Relaxed crystal structures

CuAl2O4 (Imma), relaxed in r2SCAN+U:
{"group": "Imma", "cell": {"a": 5.623, "b": 5.55, "c": 8.425}, "sites": [["Cu", "4a", 0, 0, 0], ["Al", "4d", 0.25, 0.25, 0.75], ["Al", "4e", 0, 0.25, 0.3877], ["O", "8h", 0, 0.9843, 0.2658], ["O", "8i", 0.2456, 0.25, 0.9811]]}

CuSiO3 (R-3), relaxed in r2SCAN+U:
{"group": "R-3", "cell": {"a": 14.471, "c": 7.746}, "sites": [["Cu", "18f", 0.4091, 0.399, 0.0555], ["Si", "18f", 0.175, 0.2167, 0.0378], ["O", "18f", 0.0712, 0.1816, 0.9154], ["O", "18f", 0.2827, 0.2988, 0.9316], ["O", "18f", 0.1632, 0.2746, 0.2091]]}

Cu2As2O7 (C2/c), relaxed in r2SCAN+U:
{"group": "C2/c", "cell": {"a": 7.333, "b": 8.238, "c": 9.825, "beta": 111.74}, "sites": [["Cu", "8f", 0.9654, 0.3169, 0.5113], ["As", "8f", 0.1962, 0.0147, 0.2057], ["O", "4e", 0, 0.0833, 0.25], ["O", "8f", 0.3879, 1.0001, 0.368], ["O", "8f", 0.2349, 0.1711, 0.1108], ["O", "8f", 0.159, 0.844, 0.1118]]}
